Relaxed surfaces of PbZn26Te27 (F-43m)

Miller indices refer to the conventional cell with roughly a = 18.4 Å. A slab's termination, or an adsorbate's site, needn't be the most stable one. Unless it was free, the lattice is the bulk crystal's, which may come from another functional.

A (110) slab (2 Pb, 54 Te and 52 Zn atoms), relaxed in r2SCAN+rVV10 with the first 36 atoms held:
108
Lattice="12.9892 0 0 0 18.3695 0 0 0 25.305" pbc="T T F"
Pb 0 0 11.6
Te 6.495 1.534 11.6
Te 2.458 1.738 11.6
Te 10.531 1.738 11.6
Zn 0 6.125 11.6
Zn 4.328 6.124 11.6
Zn 8.661 6.124 11.6
Te 2.165 7.654 11.6
Te 6.495 7.65 11.6
Te 10.824 7.654 11.6
Zn 0 12.245 11.6
Zn 4.33 12.246 11.6
Zn 8.659 12.246 11.6
Te 2.167 13.774 11.6
Te 6.495 13.777 11.6
Te 10.823 13.774 11.6
Zn 4.39 18.35 11.6
Zn 8.599 18.35 11.6
Zn 6.495 9.204 13.705
Zn 2.181 3.104 13.809
Zn 6.495 3.061 13.767
Zn 10.808 3.104 13.809
Te 0 4.595 13.767
Te 4.332 4.592 13.763
Te 8.657 4.592 13.763
Zn 2.164 9.185 13.764
Zn 10.826 9.185 13.764
Te 0 10.715 13.765
Te 4.329 10.717 13.762
Te 8.661 10.717 13.762
Zn 2.209 15.265 13.782
Zn 6.495 15.308 13.765
Zn 10.78 15.265 13.782
Te 4.333 16.837 13.766
Te 8.657 16.837 13.766
Te 0 16.631 14.059
Te 2.185 1.667 7.142
Te 10.804 1.667 7.142
Te 2.152 7.8 7.122
Te 10.838 7.8 7.122
Te 6.495 7.876 7.076
Te 2.204 13.758 7.067
Te 10.785 13.758 7.067
Te 6.495 13.851 7.14
Te 6.495 1.634 7.161
Zn 0 0.44 7.759
Zn 4.355 6.642 7.806
Zn 8.634 6.642 7.806
Zn 0 12.623 7.804
Zn 4.357 12.591 7.83
Zn 8.632 12.591 7.83
Zn 4.329 0.427 7.876
Zn 8.66 0.427 7.876
Zn 0 6.573 7.857
Te 0 16.585 9.032
Zn 2.217 3.101 9.332
Zn 10.772 3.101 9.332
Zn 2.202 15.153 9.299
Zn 10.787 15.153 9.299
Zn 6.495 3.033 9.383
Te 4.37 4.636 9.425
Te 8.62 4.636 9.425
Zn 2.158 9.129 9.385
Zn 6.495 9.123 9.387
Zn 10.832 9.129 9.385
Zn 6.495 15.24 9.372
Te 0 4.56 9.478
Te 4.332 10.646 9.514
Te 8.657 10.646 9.514
Te 0 10.667 9.495
Te 4.318 16.769 9.478
Te 8.671 16.769 9.478
Te 6.495 7.649 15.823
Te 2.153 1.477 15.898
Te 6.495 1.486 15.885
Te 10.836 1.477 15.898
Zn 4.369 6.093 15.943
Zn 8.62 6.093 15.943
Te 2.176 7.619 15.887
Te 10.813 7.619 15.887
Te 2.206 13.681 15.904
Te 6.495 13.717 15.883
Te 10.783 13.681 15.904
Zn 0 6.098 15.977
Zn 4.374 12.129 16.01
Zn 8.616 12.129 16.01
Zn 0 12.199 15.983
Zn 4.327 18.315 15.99
Zn 8.662 18.315 15.99
Zn 0 18.289 16.147
Zn 2.167 3.512 17.495
Zn 6.495 3.51 17.49
Zn 10.822 3.512 17.495
Zn 2.152 9.618 17.533
Zn 10.838 9.618 17.533
Zn 2.154 15.696 17.525
Zn 6.495 15.728 17.503
Zn 10.835 15.696 17.525
Te 0 4.716 18.216
Te 4.336 4.732 18.2
Te 8.653 4.732 18.2
Te 0 10.836 18.234
Te 4.324 16.932 18.217
Te 8.665 16.932 18.217
Te 4.293 10.834 18.274
Te 8.696 10.834 18.274
Te 0 16.874 18.356
Pb 6.495 8.809 18.578

A (331) slab (3 Pb, 81 Te and 78 Zn atoms), relaxed in r2SCAN+rVV10 with the first 54 atoms held:
162
Lattice="12.9892 0 0 6.4946 28.3093 0 0 0 26.2802" pbc="T T F"
Te 12.989 0.724 11.424
Te 4.333 0.992 11.661
Te 8.657 0.992 11.661
Te 6.495 10.426 11.663
Te 10.824 10.43 11.662
Te 15.154 10.43 11.662
Te 8.657 19.865 11.664
Te 17.322 19.865 11.664
Zn 4.328 8.941 12.013
Zn 8.661 8.941 12.013
Zn 12.989 8.941 12.013
Zn 10.78 18.338 12.039
Zn 15.198 18.338 12.039
Zn 6.495 18.376 12.013
Te 12.989 19.732 11.995
Zn 8.704 27.767 12.007
Zn 12.989 27.813 12.013
Zn 17.275 27.767 12.007
Te 2.458 4.672 13.019
Te 10.531 4.672 13.019
Te 6.495 4.473 13.066
Te 4.329 13.907 13.064
Te 8.661 13.907 13.064
Te 12.989 13.906 13.067
Te 6.495 23.343 13.067
Te 10.823 23.345 13.069
Te 15.155 23.345 13.069
Zn 4.39 2.961 13.423
Zn 8.599 2.961 13.423
Pb 12.989 2.98 13.418
Zn 6.495 12.421 13.355
Zn 10.826 12.416 13.417
Zn 15.153 12.416 13.417
Zn 8.658 21.853 13.419
Zn 17.32 21.853 13.419
Zn 12.989 21.886 13.473
Te 4.332 7.946 14.469
Te 8.657 7.946 14.469
Te 12.989 7.95 14.473
Te 6.495 17.385 14.469
Te 10.827 17.383 14.474
Te 15.152 17.383 14.474
Te 8.661 26.817 14.472
Te 12.989 26.819 14.472
Te 17.317 26.817 14.472
Zn 6.495 6.456 14.824
Zn 4.313 15.925 14.77
Zn 8.676 15.925 14.77
Zn 12.989 15.892 14.822
Zn 6.495 25.328 14.823
Zn 10.824 25.329 14.823
Zn 15.154 25.329 14.823
Zn 2.181 6.508 14.856
Zn 10.808 6.508 14.856
Te 12.989 18.098 6.736
Te 12.989 0.013 7.283
Te 6.495 9.622 7.312
Te 4.326 0.064 7.399
Te 8.663 0.064 7.399
Te 10.84 9.555 7.371
Te 15.139 9.555 7.371
Te 8.691 18.907 7.383
Te 17.287 18.907 7.383
Zn 10.864 17.701 8.099
Zn 15.114 17.701 8.099
Zn 4.352 8.62 8.275
Zn 8.637 8.62 8.275
Zn 12.989 8.562 8.346
Zn 6.495 17.955 8.316
Zn 8.644 27.38 8.326
Zn 12.989 27.398 8.347
Zn 17.334 27.38 8.326
Te 10.693 22.499 8.572
Te 15.285 22.499 8.572
Te 2.167 3.509 8.71
Te 6.495 3.519 8.723
Te 10.822 3.509 8.71
Te 4.32 12.987 8.723
Te 8.669 12.987 8.723
Te 12.989 12.983 8.723
Te 6.495 22.351 8.714
Pb 12.989 20.575 8.918
Zn 12.989 2.062 8.983
Zn 4.333 2.096 9.104
Zn 8.656 2.096 9.104
Zn 6.495 11.586 9.101
Zn 10.83 11.561 9.114
Zn 15.149 11.561 9.114
Zn 8.655 20.934 9.099
Zn 17.324 20.934 9.099
Te 4.362 6.965 10.289
Te 8.627 6.965 10.289
Zn 2.21 5.43 10.383
Zn 6.495 5.392 10.448
Zn 10.779 5.43 10.383
Te 12.989 6.902 10.367
Te 6.495 16.341 10.376
Te 10.835 16.353 10.359
Te 15.143 16.353 10.359
Zn 10.836 24.215 10.448
Zn 15.142 24.215 10.448
Te 8.674 25.732 10.363
Te 17.305 25.732 10.363
Te 12.989 25.757 10.379
Zn 4.318 14.819 10.489
Zn 8.671 14.819 10.489
Zn 12.989 14.815 10.487
Zn 6.495 24.212 10.456
Te 6.495 11.387 15.838
Te 4.321 1.858 15.888
Te 8.668 1.858 15.888
Te 10.815 11.327 15.873
Te 15.164 11.327 15.873
Te 8.65 20.729 15.865
Te 12.989 20.735 15.916
Te 17.328 20.729 15.865
Zn 4.381 9.864 16.238
Zn 8.608 9.864 16.238
Zn 6.495 0.379 16.318
Zn 12.989 9.862 16.276
Zn 6.495 19.236 16.322
Zn 10.817 19.261 16.311
Zn 15.161 19.261 16.311
Zn 2.219 0.303 16.407
Zn 10.77 0.303 16.407
Te 12.989 1.739 16.417
Zn 4.325 4.099 17.038
Zn 8.664 4.099 17.038
Zn 10.812 13.567 17.044
Zn 15.166 13.567 17.044
Zn 8.647 22.948 17.046
Zn 17.331 22.948 17.046
Zn 12.989 22.924 17.121
Zn 12.989 4.11 17.191
Te 4.374 14.859 17.315
Te 8.615 14.859 17.315
Te 2.174 5.48 17.4
Te 6.495 5.451 17.396
Te 10.815 5.48 17.4
Te 12.989 14.896 17.386
Te 6.495 24.319 17.384
Te 10.826 24.288 17.367
Te 15.153 24.288 17.367
Pb 6.495 12.924 18.339
Zn 6.495 7.838 18.411
Zn 2.169 7.869 18.426
Zn 10.82 7.869 18.426
Zn 4.312 17.184 18.445
Zn 8.677 17.184 18.445
Zn 12.989 17.266 18.447
Zn 10.853 26.598 18.517
Zn 15.125 26.598 18.517
Zn 6.495 26.66 18.525
Te 4.347 9.163 18.825
Te 8.642 9.163 18.825
Te 12.989 9.154 18.85
Te 6.495 18.485 18.866
Te 10.811 18.542 18.866
Te 15.168 18.542 18.866
Te 12.989 27.951 18.874
Te 8.707 27.877 18.975
Te 17.272 27.877 18.975
